Relaxed structures: Fm-3m Ag(111) on F-43m GaP(111)B

7 cells of Ag(111) on 4 of GaP(111)B, with [3-1-2] along [10-1]; the film is strained by +0.6% and +0.6% in the plane and −0.3% along its normal. The learned potential PET-MAD placed the film on the substrate, for up to three pairs of terminations. DFT then relaxed up to 6 Å on each side of the interface, with the rest of the substrate held and the rest of the film rigid, and the same atoms of each slab alone.

The interface (35 Ag, 32 Ga and 32 P atoms), relaxed in r2SCAN+rVV10:
99
Lattice="7.6854 0 0 -3.8427 6.6558 0 0 0 50.4" pbc="T T F"
P 3.844 4.443 7.281
Ga 3.846 2.469 8.796
Ga -2.137 5.426 8.802
Ga 2.137 5.429 8.801
P 3.84 0.002 9.267
Ga 0.003 2.227 9.595
P 1.94 3.34 9.89
P 5.75 3.339 9.893
P 3.843 6.647 9.89
Ga 3.841 0.005 11.815
Ga -0.001 0.017 12.226
Ga -1.903 3.321 12.228
Ga 1.908 3.322 12.227
P 1.972 1.081 12.886
P 5.71 1.078 12.885
P 3.844 4.438 12.931
P 0.001 4.501 12.885
Ga 1.921 1.109 15.251
Ga 5.764 1.109 15.251
Ga 0 4.437 15.251
Ga 3.843 4.437 15.251
P 0 2.219 16.035
P 3.843 2.219 16.035
P -1.921 5.546 16.035
P 1.921 5.546 16.035
Ga 0 2.219 18.389
Ga 3.843 2.219 18.389
Ga -1.921 5.546 18.389
Ga 1.921 5.546 18.389
P 0 0 19.173
P 3.843 0 19.173
P -1.921 3.328 19.173
P 1.921 3.328 19.173
Ga 0 0 21.526
Ga 3.843 0 21.526
Ga -1.921 3.328 21.526
Ga 1.921 3.328 21.526
P 1.921 1.109 22.311
P 5.764 1.109 22.311
P 0 4.437 22.311
P 3.843 4.437 22.311
Ga 1.921 1.109 24.664
Ga 5.764 1.109 24.664
Ga 0 4.437 24.664
Ga 3.843 4.437 24.664
P 0 2.219 25.448
P 3.843 2.219 25.448
P -1.921 5.546 25.448
P 1.921 5.546 25.448
Ga -0.008 2.22 27.788
Ga 3.841 2.219 27.839
Ga 1.924 5.533 27.787
Ga -1.914 5.551 27.787
P 3.844 6.653 28.537
P -1.907 3.349 28.595
P 1.894 3.327 28.601
P 0.014 6.63 28.592
Ga -3.836 6.648 30.88
Ga -1.839 3.391 30.958
Ga 1.808 3.366 30.97
Ga 0.028 6.549 30.953
P 1.946 1.067 31.687
P 5.794 1.135 31.695
P 3.808 4.432 31.694
Ag -0.004 4.435 32.634
Ag 4.414 0.589 33.841
Ag -0.554 1.642 33.849
Ag 2.157 2.536 33.835
Ag 4.981 3.518 33.833
Ag 2.696 5.335 33.844
Ag -2.122 6.31 33.84
Ag 2.766 0.941 36.146
Ag 5.485 1.912 36.146
Ag 0.539 2.867 36.104
Ag 3.29 3.783 36.147
Ag -1.609 4.745 36.1
Ag 1.089 5.67 36.099
Ag -3.836 6.646 36.139
Ag 6.042 0.301 38.469
Ag 1.101 1.252 38.469
Ag 3.846 2.203 38.469
Ag -1.095 3.153 38.469
Ag 1.65 4.104 38.469
Ag 4.395 5.055 38.469
Ag -0.546 6.006 38.469
Ag 4.399 0.617 40.809
Ag -0.542 1.568 40.809
Ag 2.203 2.519 40.809
Ag 4.948 3.47 40.809
Ag 0.007 4.42 40.809
Ag 2.752 5.371 40.809
Ag -2.188 6.322 40.809
Ag 2.75 0.935 43.157
Ag 5.495 1.886 43.157
Ag 0.554 2.837 43.157
Ag 3.299 3.788 43.157
Ag -1.642 4.739 43.157
Ag 1.103 5.69 43.157
Ag 3.848 6.641 43.157

The strained slab of Fm-3m Ag(111) alone (35 Ag atoms), relaxed in r2SCAN+rVV10:
35
Lattice="7.6854 0 0 -3.8427 6.6558 0 0 0 22.4" pbc="T T F"
Ag -0.373 0.75 6.516
Ag 2.37 1.7 6.517
Ag 5.114 2.649 6.516
Ag 0.173 3.602 6.516
Ag 2.921 4.553 6.517
Ag -2.023 5.505 6.514
Ag 0.721 6.454 6.518
Ag 2.916 0.114 8.865
Ag 5.663 1.063 8.864
Ag 0.721 2.014 8.865
Ag 3.467 2.966 8.865
Ag -1.472 3.916 8.862
Ag 1.272 4.866 8.864
Ag 4.015 5.816 8.863
Ag 1.27 0.43 11.198
Ag 4.015 1.381 11.198
Ag -0.926 2.332 11.198
Ag 1.819 3.282 11.198
Ag 4.563 4.233 11.198
Ag -0.377 5.184 11.198
Ag 2.368 6.135 11.198
Ag -0.373 0.746 13.537
Ag 2.372 1.697 13.537
Ag 5.116 2.648 13.537
Ag 0.176 3.598 13.537
Ag 2.92 4.549 13.537
Ag -2.02 5.5 13.537
Ag 0.725 6.451 13.537
Ag 2.918 0.114 15.886
Ag 5.663 1.064 15.886
Ag 0.723 2.015 15.886
Ag 3.467 2.966 15.886
Ag -1.473 3.917 15.886
Ag 1.271 4.868 15.886
Ag 4.016 5.819 15.886

The interface (35 Ag, 32 Ga and 32 P atoms), relaxed in r2SCAN+rVV10:
99
Lattice="7.6854 0 0 -3.8427 6.6558 0 0 0 48" pbc="T T F"
Ga 1.921 1.27 6.764
Ga 0.139 4.359 6.762
Ga 3.709 4.362 6.762
P -0.211 2.099 6.864
P 4.053 2.099 6.864
P -1.918 5.549 6.933
P 1.922 5.79 6.866
Ga -0.006 2.216 9.255
Ga 3.852 2.216 9.256
Ga -1.919 5.549 9.344
Ga 1.924 5.557 9.257
P 3.851 0.005 10.082
P 7.681 0.006 10.082
P 1.923 3.329 10.07
P 5.765 3.322 10.082
Ga 0 0 12.425
Ga 3.843 0 12.425
Ga -1.921 3.328 12.425
Ga 1.921 3.328 12.425
P 1.921 1.109 13.21
P 5.764 1.109 13.21
P 0 4.437 13.21
P 3.843 4.437 13.21
Ga 1.921 1.109 15.563
Ga 5.764 1.109 15.563
Ga 0 4.437 15.563
Ga 3.843 4.437 15.563
P 0 2.219 16.347
P 3.843 2.219 16.347
P -1.921 5.546 16.347
P 1.921 5.546 16.347
Ga 0 2.219 18.701
Ga 3.843 2.219 18.701
Ga -1.921 5.546 18.701
Ga 1.921 5.546 18.701
P 0 0 19.485
P 3.843 0 19.485
P -1.921 3.328 19.485
P 1.921 3.328 19.485
Ga 0 0 21.838
Ga 3.843 0 21.838
Ga -1.921 3.328 21.838
Ga 1.921 3.328 21.838
P 1.921 1.109 22.622
P 5.764 1.109 22.622
P 0 4.437 22.622
P 3.843 4.437 22.622
Ga 5.759 1.106 24.921
Ga 1.913 1.09 24.999
Ga -0.017 4.448 24.998
Ga 3.857 4.441 24.998
P -0.042 2.201 25.73
P 3.87 2.193 25.733
P 1.922 5.582 25.73
P -1.926 5.544 25.858
Ga -0.142 2.144 28.09
Ga 3.963 2.135 28.095
Ga 1.919 5.691 28.091
P 1.915 3.325 28.293
Ga -1.931 5.54 28.264
P 7.67 0.01 29.097
P 5.746 3.311 29.106
P 0.007 6.645 29.091
Ga 1.863 3.279 30.477
Ag -0.274 0.786 31.54
Ag 5.049 2.703 31.532
Ag 0.731 6.365 31.544
Ag -2.012 5.5 31.828
Ag -0.006 3.585 32.047
Ag 2.49 1.537 32.075
Ag 3.014 4.727 32.081
Ag 5.668 1.058 33.913
Ag 0.692 1.999 34.235
Ag 3.505 2.946 34.244
Ag -1.555 3.902 34.242
Ag 1.269 4.9 34.237
Ag 2.974 0.04 34.253
Ag 4.058 5.903 34.257
Ag 1.273 0.423 36.55
Ag 4.018 1.373 36.55
Ag -0.923 2.324 36.55
Ag 1.822 3.275 36.55
Ag 4.566 4.226 36.55
Ag -0.374 5.177 36.55
Ag 2.371 6.127 36.55
Ag -0.37 0.739 38.89
Ag 2.375 1.69 38.89
Ag 5.119 2.64 38.89
Ag 0.179 3.591 38.89
Ag 2.924 4.542 38.89
Ag -2.017 5.493 38.89
Ag 0.728 6.444 38.89
Ag 2.921 0.106 41.238
Ag 5.666 1.057 41.238
Ag 0.726 2.008 41.238
Ag 3.47 2.959 41.238
Ag -1.47 3.909 41.238
Ag 1.275 4.86 41.238
Ag 4.019 5.811 41.238

The slab of F-43m GaP(111)B alone (32 Ga and 32 P atoms), relaxed in r2SCAN+rVV10:
64
Lattice="7.6854 0 0 -3.8427 6.6558 0 0 0 38.4" pbc="T T F"
Ga 1.921 1.27 7.564
Ga 0.139 4.359 7.561
Ga 3.709 4.362 7.561
P -0.211 2.099 7.664
P 4.053 2.099 7.663
P -1.918 5.549 7.732
P 1.922 5.79 7.665
Ga -0.006 2.216 10.055
Ga 3.852 2.216 10.055
Ga -1.919 5.549 10.143
Ga 1.924 5.557 10.057
P 3.851 0.005 10.881
P 7.681 0.006 10.881
P 1.923 3.329 10.87
P 5.765 3.322 10.881
Ga 0 0 13.225
Ga 3.843 0 13.225
Ga -1.921 3.328 13.225
Ga 1.921 3.328 13.225
P 1.921 1.109 14.009
P 5.764 1.109 14.009
P 0 4.437 14.009
P 3.843 4.437 14.009
Ga 1.921 1.109 16.362
Ga 5.764 1.109 16.362
Ga 0 4.437 16.362
Ga 3.843 4.437 16.362
P 0 2.219 17.147
P 3.843 2.219 17.147
P -1.921 5.546 17.147
P 1.921 5.546 17.147
Ga 0 2.219 19.5
Ga 3.843 2.219 19.5
Ga -1.921 5.546 19.5
Ga 1.921 5.546 19.5
P 0 0 20.284
P 3.843 0 20.284
P -1.921 3.328 20.284
P 1.921 3.328 20.284
Ga 0 0 22.637
Ga 3.843 0 22.637
Ga -1.921 3.328 22.637
Ga 1.921 3.328 22.637
P 1.921 1.109 23.422
P 5.764 1.109 23.422
P 0 4.437 23.422
P 3.843 4.437 23.422
Ga 1.892 1.123 25.784
Ga 5.791 1.123 25.784
Ga -0.001 4.403 25.784
Ga 3.841 4.435 25.769
P 3.841 2.21 26.496
P -1.918 5.547 26.496
P 1.914 5.547 26.497
P -0.002 2.216 26.743
Ga 3.84 2.058 28.823
Ga -1.79 5.62 28.823
Ga 1.783 5.62 28.823
Ga -0.004 2.213 29.254
P 2.026 3.385 29.672
P 5.652 3.386 29.674
P 3.84 6.526 29.674
P -0.003 6.651 29.901
Ga 3.838 4.431 30.844
